Relaxed structures: Cu3Sb with Ni on 4 of 18 Cu sites and Zn on 2 of 6 Sb sites

The cell and atoms relaxed within their starting symmetry. The learned potential PET-MAD chose the sites of any additives.

The crystal (Cu14Ni4Sb4Zn2), relaxed in r2SCAN:
{"group": "P-1", "cell": {"a": 6.221, "b": 6.83, "c": 8.356, "alpha": 79.55, "beta": 87.19, "gamma": 64.45}, "sites": [["Cu", "2i", 0.0381, 0.4773, 0.7858], ["Cu", "2i", 0.1376, 0.8115, 0.1808], ["Cu", "2i", 0.2766, 0.8653, 0.897], ["Cu", "2i", 0.3021, 0.4643, 0.0242], ["Cu", "2i", 0.3536, 0.1891, 0.2895], ["Cu", "2i", 0.3671, 0.8173, 0.4259], ["Cu", "2i", 0.4762, 0.1302, 0.8696], ["Ni", "2i", 0.0288, 0.8587, 0.6455], ["Ni", "2i", 0.2068, 0.5117, 0.4638], ["Sb", "2i", 0.1956, 0.1512, 0.6012], ["Sb", "2i", 0.4364, 0.5364, 0.7191], ["Zn", "2i", 0.1068, 0.1936, 0.0571]]}
